Relaxed crystal structures

PdSe2O5 (C2/c), relaxed in HSE06+D3:
{"group": "C2/c", "cell": {"a": 12.105, "b": 5.559, "c": 7.16, "beta": 108.02}, "sites": [["Pd", "4a", 0, 0, 0], ["Se", "8f", 0.1396, 0.4105, 0.3212], ["O", "4e", 0, 0.5477, 0.25], ["O", "8f", 0.1293, 0.2293, 0.1308], ["O", "8f", 0.1292, 0.23, 0.5033]]}

BaSeO4 (Pnma), relaxed in HSE06+D3:
{"group": "Pnma", "cell": {"a": 8.932, "b": 5.67, "c": 7.312}, "sites": [["Ba", "4c", 0.1817, 0.25, 0.1592], ["Se", "4c", 0.0649, 0.25, 0.6841], ["O", "4c", 0.2035, 0.25, 0.5389], ["O", "4c", 0.4017, 0.25, 0.9139], ["O", "8d", 0.0798, 0.0165, 0.8154]]}

Ba2SeO5 (I4mm), relaxed in HSE06+D3:
{"group": "I4mm", "cell": {"a": 5.919, "c": 7.533}, "sites": [["Ba", "4b", 0, 0.5, 0], ["Se", "2a", 0, 0, 0.2276], ["O", "2a", 0, 0, 0.0073], ["O", "8c", 0.2044, 0.2044, 0.2768]]}

Ba2SeO5 (Pnma), relaxed in HSE06+D3:
{"group": "Pnma", "cell": {"a": 7.385, "b": 5.763, "c": 11.299}, "sites": [["Ba", "4c", 0.1601, 0.25, 0.4249], ["Ba", "4c", 0.5023, 0.25, 0.7259], ["Se", "4c", 0.184, 0.25, 0.0791], ["O", "4c", -0.0031, 0.25, 0.9959], ["O", "4c", 0.0467, 0.25, 0.2054], ["O", "4c", 0.3153, 0.25, 0.9392], ["O", "8d", 0.2932, 1.0048, 0.1221]]}
